Relaxed structures from a DFT study of these cases:
- (tert-butyl)phosphine adsorbed on amorphous Al2O3 with 7.2 OH per nm²
- the reaction PH2(tBu) → C4H10P* + H* (by P-H scission, with the H going to the surface's O; PH2(tBu) = (tert-butyl)phosphine) on amorphous Al2O3 with 7.2 OH per nm²
- the reaction O-H* + PH2(tBu) → O-PH(tBu)* + H2 (PH2(tBu) = (tert-butyl)phosphine) on amorphous Al2O3 with 7.2 OH per nm²
- the reaction PH2(tBu) → PH(tBu)* + H* (PH2(tBu) = (tert-butyl)phosphine) on amorphous Al2O3 with 7.2 OH per nm²
- the reaction O-H* + PH2(tBu) → O-PH2* + isobutane (PH2(tBu) = (tert-butyl)phosphine) on amorphous Al2O3 with 7.2 OH per nm²

They can include metastable forms and reference structures, such as a clean host or a free molecule. Learned potentials proposed many of the starting structures, and made any amorphous part.

A slab (Al36C4H25O61P), relaxed in r2SCAN+rVV10 with the first 52 atoms held:
127
Lattice="10.3634 0 0 -0.0736 10.699 0 0 0 30" pbc="T T F"
H 0.559 4.656 6
H 9.607 0.713 6.198
H 5.632 10.403 6.731
O 0.467 5.129 6.828
O 9.748 10.666 6.761
H 9.216 6.821 7.071
O 5.081 10.394 7.52
H 5.85 3.325 7.611
H 1.074 0.032 7.696
O 8.667 6.339 7.703
O 9.895 2.857 7.856
O 7.309 9.059 7.923
O 7.394 1.112 8.008
O 5.21 2.731 8.013
O 2.407 3.369 8.13
Al 9.449 4.684 8.081
Al 1.776 5.05 8.104
O 2.843 6.349 8.106
Al 8.641 10.293 8.097
O 1.708 0.529 8.281
Al 1.059 2.227 8.485
Al 5.694 1.061 8.626
O 7.882 4.029 8.639
O 9.609 8.793 8.656
Al 8.473 2.212 8.85
Al 5.698 9.097 8.78
Al 8.071 7.672 8.858
O 3.776 9.044 9.201
Al 3.864 3.176 9.336
O 0.419 4.942 9.326
O 9.387 0.712 9.424
Al 3.141 7.388 9.432
O 4.031 1.361 9.509
O 6.329 7.542 9.528
Al 2.936 10.63 9.5
O 5.972 10.427 9.972
Al 6.879 4.149 10.114
O 0.801 2.328 10.245
O 5.134 4.168 10.174
Al 10.305 8.272 10.16
O 1.593 7.613 10.329
O 9.011 7.104 10.36
O 7.605 2.534 10.503
O 2.728 4.054 10.619
Al 0.226 0.58 10.739
O 4.096 6.629 10.674
Al 0.954 4.024 10.782
O 1.936 10.629 10.955
O 7.274 5.504 11.122
Al 5.875 6.843 11.183
O 9.971 9.604 11.252
Al 4.009 4.947 11.604
Al 5.896 10.122 11.644
Al 8.885 5.941 11.72
O 10.044 4.544 11.951
Al 8.03 1.819 12.085
Al 1.992 7.264 12.078
O 9.753 1.324 12.217
O 6.373 8.446 12.198
O 4.394 10.537 12.501
O 6.89 0.566 12.577
O 2.477 5.646 12.564
O 5.235 5.969 12.615
O 0.267 7.42 12.654
Al 2.559 10.395 12.682
O 4.525 3.553 12.753
Al 10.098 9.123 12.897
O 2.747 8.531 13.051
O 7.677 3.127 13.191
O 2.316 1.428 13.333
O 8.598 5.934 13.539
O 0.891 10.22 13.526
Al 0.413 1.199 13.715
Al 3.506 2.59 13.834
Al 6.033 3.338 13.757
Al 9.609 4.356 13.811
Al 7.066 8.479 13.88
Al 5.355 0.232 14.04
O 8.814 8.636 13.961
Al 2.263 5.346 14.304
Al 5.145 6.13 14.317
O 0.283 2.91 14.353
Al 9.961 7.014 14.43
O 5.091 1.913 14.501
O 0.542 5.485 14.522
H 1.214 3.255 14.656
O 2.639 3.737 14.808
O 6.481 7.145 14.847
O 6.623 9.979 14.781
O 9.438 0.896 14.946
O 6.025 4.692 14.9
O 3.499 6.556 14.868
Al 2.859 8.325 14.917
O 3.898 9.978 14.909
O 1.003 8.026 15.142
Al 7.609 5.627 15.313
O 8.654 4.129 15.381
Al 8.058 10.631 15.63
Al 9.182 2.499 15.865
O 8.939 6.799 15.947
H 3.914 10.042 15.88
H 0.852 8.311 16.051
O 7.625 1.54 16.338
H 8.665 7.66 16.332
O 3.012 8.587 16.686
H 6.861 1.817 16.843
O 8.48 9.421 16.811
H 5.314 3.307 17.094
H 4.182 5.581 17.144
H 3.012 7.814 17.249
O 10.092 2.489 17.33
H 0.418 3.14 17.451
H 9.043 9.702 17.535
P 7.049 5.528 17.824
C 5.401 3.358 18.184
C 4.337 5.627 18.224
H 6.248 2.753 18.526
H 8.097 4.847 18.482
H 4.445 6.676 18.515
H 7.168 6.767 18.494
H 4.493 2.924 18.612
C 5.553 4.806 18.659
H 3.44 5.23 18.707
C 5.707 4.851 20.178
H 6.579 4.284 20.509
H 5.808 5.877 20.538
H 4.821 4.415 20.649

A slab (Al36C4H25O61P), relaxed in r2SCAN+rVV10 with the first 52 atoms held:
127
Lattice="10.3634 0 0 -0.0736 10.699 0 0 0 30" pbc="T T F"
H 0.559 4.656 6
H 9.607 0.713 6.198
H 5.632 10.403 6.731
O 0.467 5.129 6.828
O 9.748 10.666 6.761
H 9.216 6.821 7.071
O 5.081 10.394 7.52
H 5.85 3.325 7.611
H 1.074 0.032 7.696
O 8.667 6.339 7.703
O 9.895 2.857 7.856
O 7.309 9.059 7.923
O 7.394 1.112 8.008
O 5.21 2.731 8.013
O 2.407 3.369 8.13
Al 9.449 4.684 8.081
Al 1.776 5.05 8.104
O 2.843 6.349 8.106
Al 8.641 10.293 8.097
O 1.708 0.529 8.281
Al 1.059 2.227 8.485
Al 5.694 1.061 8.626
O 7.882 4.029 8.639
O 9.609 8.793 8.656
Al 8.473 2.212 8.85
Al 5.698 9.097 8.78
Al 8.071 7.672 8.858
O 3.776 9.044 9.201
Al 3.864 3.176 9.336
O 0.419 4.942 9.326
O 9.387 0.712 9.424
Al 3.141 7.388 9.432
O 4.031 1.361 9.509
O 6.329 7.542 9.528
Al 2.936 10.63 9.5
O 5.972 10.427 9.972
Al 6.879 4.149 10.114
O 0.801 2.328 10.245
O 5.134 4.168 10.174
Al 10.305 8.272 10.16
O 1.593 7.613 10.329
O 9.011 7.104 10.36
O 7.605 2.534 10.503
O 2.728 4.054 10.619
Al 0.226 0.58 10.739
O 4.096 6.629 10.674
Al 0.954 4.024 10.782
O 1.936 10.629 10.955
O 7.274 5.504 11.122
Al 5.875 6.843 11.183
O 9.971 9.604 11.252
Al 4.009 4.947 11.604
Al 5.897 10.122 11.644
Al 8.885 5.941 11.719
O 10.043 4.544 11.951
Al 8.03 1.819 12.084
Al 1.992 7.264 12.078
O 9.754 1.324 12.217
O 6.373 8.446 12.198
O 4.395 10.536 12.501
O 6.892 0.566 12.576
O 2.477 5.645 12.564
O 5.235 5.969 12.615
O 0.267 7.42 12.654
Al 2.559 10.395 12.683
O 4.525 3.553 12.753
Al 10.098 9.123 12.897
O 2.747 8.53 13.051
O 7.678 3.128 13.19
O 2.316 1.428 13.334
O 8.598 5.934 13.539
O 0.891 10.22 13.526
Al 0.413 1.199 13.715
Al 3.506 2.591 13.834
Al 6.033 3.338 13.756
Al 9.607 4.355 13.81
Al 7.066 8.478 13.88
Al 5.352 0.231 14.041
O 8.813 8.636 13.961
Al 2.262 5.345 14.304
Al 5.144 6.13 14.317
O 0.282 2.909 14.353
Al 9.96 7.013 14.43
O 5.091 1.913 14.501
O 0.541 5.484 14.522
H 1.211 3.254 14.657
O 2.64 3.738 14.809
O 6.48 7.145 14.847
O 6.621 9.979 14.78
O 9.438 0.895 14.947
O 6.025 4.692 14.899
O 3.498 6.557 14.868
Al 2.857 8.325 14.917
O 3.893 9.981 14.908
O 1.002 8.026 15.142
Al 7.608 5.627 15.312
O 8.653 4.129 15.381
Al 8.055 10.631 15.629
Al 9.18 2.498 15.865
O 8.938 6.798 15.947
H 3.905 10.048 15.879
H 0.848 8.317 16.049
O 7.622 1.541 16.335
H 8.664 7.658 16.332
O 3.013 8.589 16.686
H 6.851 1.823 16.827
O 8.477 9.422 16.81
H 5.292 3.322 17.082
H 4.183 5.61 17.153
O 10.09 2.488 17.329
H 3 7.82 17.254
H 0.407 3.148 17.456
H 9.034 9.703 17.538
P 7.05 5.522 17.824
C 5.38 3.365 18.172
C 4.342 5.647 18.233
H 6.219 2.747 18.509
H 8.094 4.827 18.476
H 4.462 6.692 18.531
H 7.183 6.754 18.503
H 4.468 2.94 18.598
C 5.549 4.808 18.658
H 3.442 5.255 18.717
C 5.709 4.839 20.177
H 6.576 4.259 20.5
H 5.824 5.86 20.546
H 4.82 4.409 20.648

A slab (Al36C4H25O61P), relaxed in r2SCAN+rVV10 with the first 52 atoms held:
127
Lattice="10.3634 0 0 -0.0736 10.699 0 0 0 30" pbc="T T F"
H 0.559 4.656 6
H 9.607 0.713 6.198
H 5.632 10.403 6.731
O 0.467 5.129 6.828
O 9.748 10.666 6.761
H 9.216 6.821 7.071
O 5.081 10.394 7.52
H 5.85 3.325 7.611
H 1.074 0.032 7.696
O 8.667 6.339 7.703
O 9.895 2.857 7.856
O 7.309 9.059 7.923
O 7.394 1.112 8.008
O 5.21 2.731 8.013
O 2.407 3.369 8.13
Al 9.449 4.684 8.081
Al 1.776 5.05 8.104
O 2.843 6.349 8.106
Al 8.641 10.293 8.097
O 1.708 0.529 8.281
Al 1.059 2.227 8.485
Al 5.694 1.061 8.626
O 7.882 4.029 8.639
O 9.609 8.793 8.656
Al 8.473 2.212 8.85
Al 5.698 9.097 8.78
Al 8.071 7.672 8.858
O 3.776 9.044 9.201
Al 3.864 3.176 9.336
O 0.419 4.942 9.326
O 9.387 0.712 9.424
Al 3.141 7.388 9.432
O 4.031 1.361 9.509
O 6.329 7.542 9.528
Al 2.936 10.63 9.5
O 5.972 10.427 9.972
Al 6.879 4.149 10.114
O 0.801 2.328 10.245
O 5.134 4.168 10.174
Al 10.305 8.272 10.16
O 1.593 7.613 10.329
O 9.011 7.104 10.36
O 7.605 2.534 10.503
O 2.728 4.054 10.619
Al 0.226 0.58 10.739
O 4.096 6.629 10.674
Al 0.954 4.024 10.782
O 1.936 10.629 10.955
O 7.274 5.504 11.122
Al 5.875 6.843 11.183
O 9.971 9.604 11.252
Al 4.009 4.947 11.604
Al 5.887 10.12 11.642
Al 8.892 5.934 11.7
O 10.053 4.549 11.95
Al 8.015 1.816 12.088
Al 1.988 7.268 12.083
O 9.741 1.32 12.216
O 6.374 8.448 12.193
O 4.388 10.53 12.502
O 6.888 0.553 12.576
O 2.477 5.651 12.567
O 5.234 5.973 12.621
O 0.268 7.42 12.663
Al 2.551 10.394 12.688
O 4.522 3.566 12.759
Al 10.094 9.122 12.897
O 2.733 8.533 13.066
O 7.638 3.122 13.183
O 2.312 1.419 13.327
O 8.611 5.926 13.511
O 0.876 10.223 13.536
Al 0.398 1.204 13.719
Al 3.495 2.587 13.817
Al 6.015 3.332 13.781
Al 9.669 4.356 13.808
Al 7.065 8.506 13.874
Al 5.351 0.23 14.042
O 8.816 8.612 13.96
O 0.308 2.919 14.312
Al 2.265 5.354 14.309
Al 5.127 6.141 14.325
O 5.073 1.91 14.488
O 0.545 5.509 14.536
Al 9.957 7.037 14.458
H 1.238 3.249 14.641
O 2.637 3.742 14.784
O 6.488 7.144 14.807
O 6.628 9.991 14.786
O 6.042 4.714 14.917
O 3.491 6.565 14.883
Al 2.848 8.332 14.937
O 3.903 9.965 14.912
O 9.422 0.926 14.962
Al 7.639 5.629 15.092
O 0.983 8.041 15.175
O 8.649 4.137 15.343
Al 8.041 10.66 15.67
Al 9.124 2.511 15.887
O 8.854 6.738 15.944
H 3.919 10.051 15.881
H 0.839 8.352 16.077
H 8.57 7.587 16.343
O 7.596 1.553 16.374
H 3.623 1.509 16.488
O 2.996 8.594 16.705
O 8.485 9.405 16.789
H 6.939 1.738 17.074
H 4.187 3.911 17.069
H 1.993 1.681 17.171
O 10.14 2.575 17.281
H 3.053 7.826 17.271
C 3.03 1.416 17.4
H 0.046 3.447 17.57
H 8.96 9.648 17.585
H 3.048 0.373 17.73
H 2.554 4.093 17.693
C 3.573 3.804 17.965
C 3.568 2.361 18.479
H 3.937 4.497 18.728
P 5.347 1.882 18.779
H 5.145 0.681 19.506
H 1.679 2.509 19.503
C 2.716 2.249 19.741
H 5.623 2.67 19.925
H 2.719 1.229 20.132
H 3.071 2.919 20.527

A slab (Al36C4H25O61P), relaxed in r2SCAN+rVV10 with the first 52 atoms held:
127
Lattice="10.3634 0 0 -0.0736 10.699 0 0 0 30" pbc="T T F"
H 0.559 4.656 6
H 9.607 0.713 6.198
H 5.632 10.403 6.731
O 0.467 5.129 6.828
O 9.748 10.666 6.761
H 9.216 6.821 7.071
O 5.081 10.394 7.52
H 5.85 3.325 7.611
H 1.074 0.032 7.696
O 8.667 6.339 7.703
O 9.895 2.857 7.856
O 7.309 9.059 7.923
O 7.394 1.112 8.008
O 5.21 2.731 8.013
O 2.407 3.369 8.13
Al 9.449 4.684 8.081
Al 1.776 5.05 8.104
O 2.843 6.349 8.106
Al 8.641 10.293 8.097
O 1.708 0.529 8.281
Al 1.059 2.227 8.485
Al 5.694 1.061 8.626
O 7.882 4.029 8.639
O 9.609 8.793 8.656
Al 8.473 2.212 8.85
Al 5.698 9.097 8.78
Al 8.071 7.672 8.858
O 3.776 9.044 9.201
Al 3.864 3.176 9.336
O 0.419 4.942 9.326
O 9.387 0.712 9.424
Al 3.141 7.388 9.432
O 4.031 1.361 9.509
O 6.329 7.542 9.528
Al 2.936 10.63 9.5
O 5.972 10.427 9.972
Al 6.879 4.149 10.114
O 0.801 2.328 10.245
O 5.134 4.168 10.174
Al 10.305 8.272 10.16
O 1.593 7.613 10.329
O 9.011 7.104 10.36
O 7.605 2.534 10.503
O 2.728 4.054 10.619
Al 0.226 0.58 10.739
O 4.096 6.629 10.674
Al 0.954 4.024 10.782
O 1.936 10.629 10.955
O 7.274 5.504 11.122
Al 5.875 6.843 11.183
O 9.971 9.604 11.252
Al 4.009 4.947 11.604
Al 5.885 10.119 11.641
Al 8.892 5.933 11.7
O 10.054 4.548 11.95
Al 8.016 1.816 12.088
Al 1.988 7.27 12.082
O 9.743 1.321 12.219
O 6.376 8.448 12.191
O 4.388 10.532 12.502
O 6.887 0.553 12.575
O 2.477 5.653 12.566
O 5.234 5.974 12.621
O 0.268 7.422 12.663
Al 2.552 10.397 12.684
O 4.521 3.565 12.761
Al 10.097 9.124 12.898
O 2.73 8.537 13.064
O 7.636 3.121 13.181
O 2.319 1.418 13.334
O 8.613 5.927 13.51
O 0.877 10.227 13.537
Al 0.401 1.21 13.723
Al 3.502 2.586 13.828
Al 6.015 3.332 13.781
Al 9.675 4.356 13.81
Al 7.068 8.503 13.871
Al 5.365 0.232 14.038
O 8.82 8.617 13.965
O 0.318 2.924 14.313
Al 2.268 5.356 14.308
Al 5.128 6.14 14.324
O 5.078 1.907 14.488
O 0.549 5.513 14.536
Al 9.959 7.038 14.459
H 1.247 3.254 14.643
O 2.646 3.749 14.789
O 6.49 7.144 14.806
O 6.64 9.989 14.781
O 6.045 4.715 14.915
O 3.492 6.57 14.879
Al 2.851 8.331 14.932
O 3.944 9.933 14.914
O 9.428 0.936 14.969
Al 7.639 5.629 15.09
O 0.984 8.045 15.175
O 8.648 4.136 15.339
Al 8.055 10.65 15.662
Al 9.102 2.512 15.903
O 8.856 6.735 15.943
H 4.01 9.974 15.884
H 0.825 8.381 16.066
H 8.574 7.581 16.348
O 7.582 1.536 16.364
H 2.882 0.819 16.67
O 3.005 8.591 16.705
H 3.587 2.443 16.823
O 8.503 9.403 16.79
H 6.919 1.626 17.071
C 2.949 1.704 17.31
O 10.065 2.591 17.329
H 3.033 7.816 17.267
H 1.938 2.113 17.386
H -0.023 3.463 17.613
H 8.914 9.656 17.617
H 4.823 10.111 17.969
P 5.209 0.701 18.48
C 3.469 1.343 18.702
H 2.417 10.108 18.733
H 4.181 3.367 19.1
C 2.551 0.308 19.35
H 1.544 0.729 19.442
C 3.546 2.607 19.561
H 2.542 3.029 19.671
H 5.47 0.234 19.795
H 2.899 0.029 20.347
H 3.931 2.394 20.561

A slab (Al36C4H25O61P), relaxed in r2SCAN+rVV10 with the first 52 atoms held:
127
Lattice="10.3634 0 0 -0.0736 10.699 0 0 0 30" pbc="T T F"
H 0.559 4.656 6
H 9.607 0.713 6.198
H 5.632 10.403 6.731
O 0.467 5.129 6.828
O 9.748 10.666 6.761
H 9.216 6.821 7.071
O 5.081 10.394 7.52
H 5.85 3.325 7.611
H 1.074 0.032 7.696
O 8.667 6.339 7.703
O 9.895 2.857 7.856
O 7.309 9.059 7.923
O 7.394 1.112 8.008
O 5.21 2.731 8.013
O 2.407 3.369 8.13
Al 9.449 4.684 8.081
Al 1.776 5.05 8.104
O 2.843 6.349 8.106
Al 8.641 10.293 8.097
O 1.708 0.529 8.281
Al 1.059 2.227 8.485
Al 5.694 1.061 8.626
O 7.882 4.029 8.639
O 9.609 8.793 8.656
Al 8.473 2.212 8.85
Al 5.698 9.097 8.78
Al 8.071 7.672 8.858
O 3.776 9.044 9.201
Al 3.864 3.176 9.336
O 0.419 4.942 9.326
O 9.387 0.712 9.424
Al 3.141 7.388 9.432
O 4.031 1.361 9.509
O 6.329 7.542 9.528
Al 2.936 10.63 9.5
O 5.972 10.427 9.972
Al 6.879 4.149 10.114
O 0.801 2.328 10.245
O 5.134 4.168 10.174
Al 10.305 8.272 10.16
O 1.593 7.613 10.329
O 9.011 7.104 10.36
O 7.605 2.534 10.503
O 2.728 4.054 10.619
Al 0.226 0.58 10.739
O 4.096 6.629 10.674
Al 0.954 4.024 10.782
O 1.936 10.629 10.955
O 7.274 5.504 11.122
Al 5.875 6.843 11.183
O 9.971 9.604 11.252
Al 4.009 4.947 11.604
Al 5.897 10.12 11.643
Al 8.885 5.941 11.72
O 10.045 4.545 11.952
Al 8.029 1.818 12.086
Al 1.991 7.264 12.077
O 9.752 1.324 12.215
O 6.374 8.444 12.2
O 4.394 10.535 12.498
O 6.891 0.563 12.579
O 2.478 5.647 12.565
O 5.236 5.972 12.616
O 0.266 7.422 12.654
Al 2.559 10.395 12.683
O 4.525 3.556 12.756
Al 10.097 9.126 12.897
O 2.745 8.531 13.05
O 7.676 3.125 13.194
O 2.316 1.429 13.329
O 8.598 5.934 13.539
O 0.891 10.221 13.527
Al 0.413 1.201 13.712
Al 3.505 2.59 13.832
Al 6.033 3.336 13.763
Al 9.613 4.358 13.812
Al 7.065 8.476 13.882
Al 5.354 0.232 14.037
O 8.812 8.64 13.959
Al 2.263 5.347 14.305
Al 5.147 6.127 14.317
O 0.284 2.91 14.354
Al 9.96 7.016 14.429
O 5.088 1.91 14.498
O 0.543 5.488 14.522
H 1.219 3.256 14.654
O 2.632 3.736 14.803
O 6.617 9.975 14.786
O 9.432 0.897 14.939
O 6.03 4.693 14.899
O 3.501 6.558 14.871
O 6.478 7.146 14.857
Al 2.856 8.326 14.913
O 3.889 9.982 14.903
O 1.003 8.027 15.141
Al 7.614 5.624 15.318
O 8.661 4.13 15.383
Al 8.054 10.633 15.626
Al 9.185 2.497 15.862
O 8.936 6.804 15.941
H 3.894 10.054 15.873
H 0.863 8.29 16.059
O 7.617 1.545 16.33
H 8.665 7.659 16.336
O 3.006 8.591 16.684
O 8.481 9.435 16.817
H 6.868 1.805 16.864
H 4.225 5.817 17.179
H 3.065 7.821 17.248
O 10.087 2.47 17.329
H 5.728 7.892 17.41
H 0.413 3.118 17.47
H 9.07 9.723 17.517
P 7.047 5.319 17.814
H 6.853 3.974 18.206
C 4.356 5.642 18.249
H 4.247 4.57 18.431
C 5.829 7.672 18.475
H 8.171 5.581 18.626
H 3.544 6.15 18.78
C 5.697 6.173 18.763
H 6.793 8.063 18.807
H 5.041 8.215 19.004
C 5.829 5.9 20.26
H 5.763 4.833 20.483
H 6.776 6.274 20.653
H 5.02 6.406 20.795

A slab (Al36C4H25O61P), relaxed in r2SCAN+rVV10 with the first 52 atoms held:
127
Lattice="10.3634 0 0 -0.0736 10.699 0 0 0 30" pbc="T T F"
H 0.559 4.656 6
H 9.607 0.713 6.198
H 5.632 10.403 6.731
O 0.467 5.129 6.828
O 9.748 10.666 6.761
H 9.216 6.821 7.071
O 5.081 10.394 7.52
H 5.85 3.325 7.611
H 1.074 0.032 7.696
O 8.667 6.339 7.703
O 9.895 2.857 7.856
O 7.309 9.059 7.923
O 7.394 1.112 8.008
O 5.21 2.731 8.013
O 2.407 3.369 8.13
Al 9.449 4.684 8.081
Al 1.776 5.05 8.104
O 2.843 6.349 8.106
Al 8.641 10.293 8.097
O 1.708 0.529 8.281
Al 1.059 2.227 8.485
Al 5.694 1.061 8.626
O 7.882 4.029 8.639
O 9.609 8.793 8.656
Al 8.473 2.212 8.85
Al 5.698 9.097 8.78
Al 8.071 7.672 8.858
O 3.776 9.044 9.201
Al 3.864 3.176 9.336
O 0.419 4.942 9.326
O 9.387 0.712 9.424
Al 3.141 7.388 9.432
O 4.031 1.361 9.509
O 6.329 7.542 9.528
Al 2.936 10.63 9.5
O 5.972 10.427 9.972
Al 6.879 4.149 10.114
O 0.801 2.328 10.245
O 5.134 4.168 10.174
Al 10.305 8.272 10.16
O 1.593 7.613 10.329
O 9.011 7.104 10.36
O 7.605 2.534 10.503
O 2.728 4.054 10.619
Al 0.226 0.58 10.739
O 4.096 6.629 10.674
Al 0.954 4.024 10.782
O 1.936 10.629 10.955
O 7.274 5.504 11.122
Al 5.875 6.843 11.183
O 9.971 9.604 11.252
Al 4.009 4.947 11.604
Al 5.879 10.119 11.64
Al 8.894 5.928 11.706
O 10.068 4.555 11.957
Al 8.006 1.817 12.092
Al 1.991 7.278 12.079
O 9.725 1.309 12.208
O 6.37 8.452 12.194
O 4.38 10.543 12.499
O 6.868 0.556 12.583
O 2.478 5.653 12.564
O 5.234 5.976 12.619
O 0.283 7.434 12.671
Al 2.546 10.396 12.685
O 4.497 3.602 12.805
Al 10.099 9.137 12.901
O 2.75 8.528 13.068
O 7.609 3.119 13.179
O 2.299 1.436 13.298
O 8.625 5.93 13.514
O 0.891 10.235 13.524
Al 0.374 1.221 13.725
Al 3.504 2.548 13.784
Al 6.015 3.339 13.813
Al 9.699 4.346 13.835
Al 7.074 8.514 13.874
Al 5.365 0.231 14.035
O 8.823 8.608 13.955
Al 2.255 5.395 14.293
Al 5.143 6.152 14.321
O 0.216 2.888 14.36
O 5.056 1.91 14.488
Al 9.955 7.051 14.458
O 0.557 5.525 14.555
H 1.602 3.334 14.81
O 2.569 3.711 14.778
O 6.497 7.151 14.805
O 6.625 9.99 14.789
O 6.034 4.725 14.934
O 3.499 6.546 14.886
Al 2.857 8.342 14.936
O 3.899 9.98 14.908
O 9.446 0.833 14.972
Al 7.653 5.634 15.103
O 0.997 8.051 15.178
O 8.646 4.163 15.359
Al 8.024 10.673 15.696
Al 9.224 2.511 15.789
O 8.859 6.764 15.947
H 3.927 10.063 15.877
H 0.862 8.331 16.092
O 7.601 1.609 16.282
H 8.562 7.611 16.344
H 3.632 1.524 16.496
O 3.034 8.577 16.701
O 8.4 9.414 16.838
H 6.975 1.838 16.992
H 4.133 3.957 17.089
H 1.999 1.658 17.193
O 10.163 2.524 17.251
H 3.105 7.806 17.262
C 3.045 1.42 17.411
H 8.928 9.642 17.604
H 3.093 0.377 17.739
H 10.216 3.364 17.707
H 2.484 4.071 17.713
C 3.515 3.821 17.981
C 3.569 2.376 18.487
H 3.853 4.523 18.747
P 5.369 1.958 18.759
H 5.213 0.75 19.486
H 1.689 2.458 19.533
C 2.736 2.231 19.758
H 5.626 2.749 19.909
H 2.778 1.21 20.144
H 3.078 2.908 20.543

A slab (Al36H14O61), relaxed in r2SCAN+rVV10 with the first 52 atoms held:
111
Lattice="10.3634 0 0 -0.0736 10.699 0 0 0 30" pbc="T T F"
H 0.559 4.656 6
H 9.607 0.713 6.198
H 5.632 10.403 6.731
O 0.467 5.129 6.828
O 9.748 10.666 6.761
H 9.216 6.821 7.071
O 5.081 10.394 7.52
H 5.85 3.325 7.611
H 1.074 0.032 7.696
O 8.667 6.339 7.703
O 9.895 2.857 7.856
O 7.309 9.059 7.923
O 7.394 1.112 8.008
O 5.21 2.731 8.013
O 2.407 3.369 8.13
Al 9.449 4.684 8.081
Al 1.776 5.05 8.104
O 2.843 6.349 8.106
Al 8.641 10.293 8.097
O 1.708 0.529 8.281
Al 1.059 2.227 8.485
Al 5.694 1.061 8.626
O 7.882 4.029 8.639
O 9.609 8.793 8.656
Al 8.473 2.212 8.85
Al 5.698 9.097 8.78
Al 8.071 7.672 8.858
O 3.776 9.044 9.201
Al 3.864 3.176 9.336
O 0.419 4.942 9.326
O 9.387 0.712 9.424
Al 3.141 7.388 9.432
O 4.031 1.361 9.509
O 6.329 7.542 9.528
Al 2.936 10.63 9.5
O 5.972 10.427 9.972
Al 6.879 4.149 10.114
O 0.801 2.328 10.245
O 5.134 4.168 10.174
Al 10.305 8.272 10.16
O 1.593 7.613 10.329
O 9.011 7.104 10.36
O 7.605 2.534 10.503
O 2.728 4.054 10.619
Al 0.226 0.58 10.739
O 4.096 6.629 10.674
Al 0.954 4.024 10.782
O 1.936 10.629 10.955
O 7.274 5.504 11.122
Al 5.875 6.843 11.183
O 9.971 9.604 11.252
Al 4.009 4.947 11.604
Al 5.887 10.122 11.643
Al 8.892 5.933 11.7
O 10.054 4.545 11.953
Al 8.015 1.817 12.088
Al 1.987 7.267 12.083
O 9.744 1.33 12.209
O 6.371 8.449 12.192
O 4.388 10.532 12.504
O 6.892 0.551 12.576
O 2.476 5.649 12.569
O 5.234 5.972 12.62
O 0.265 7.42 12.662
Al 2.55 10.396 12.688
O 4.511 3.569 12.771
Al 10.093 9.122 12.897
O 2.731 8.533 13.064
O 7.63 3.124 13.178
O 2.307 1.426 13.323
O 8.611 5.924 13.51
O 0.875 10.225 13.533
Al 0.395 1.206 13.71
Al 3.491 2.587 13.832
Al 6.01 3.332 13.782
Al 9.672 4.358 13.808
Al 7.062 8.506 13.872
Al 5.341 0.23 14.049
O 8.813 8.616 13.961
O 0.303 2.914 14.342
Al 2.266 5.354 14.312
Al 5.128 6.14 14.324
O 5.069 1.91 14.496
O 0.546 5.51 14.534
Al 9.956 7.037 14.46
H 1.248 3.25 14.658
O 2.621 3.737 14.799
O 6.489 7.144 14.805
O 6.62 9.991 14.789
O 9.392 0.924 14.919
O 6.045 4.714 14.916
O 3.491 6.566 14.879
Al 2.844 8.332 14.934
O 3.887 9.981 14.912
Al 7.64 5.625 15.093
O 0.979 8.042 15.173
O 8.654 4.132 15.341
Al 8.046 10.65 15.657
Al 9.17 2.509 15.866
O 8.854 6.735 15.942
H 3.895 10.046 15.885
H 0.837 8.358 16.074
H 8.57 7.581 16.347
O 7.615 1.552 16.381
O 2.997 8.608 16.693
O 8.492 9.411 16.789
H 7.06 1.745 17.136
O 10.118 2.467 17.294
H 3.054 7.86 17.286
H 0.315 3.2 17.542
H 8.984 9.659 17.573
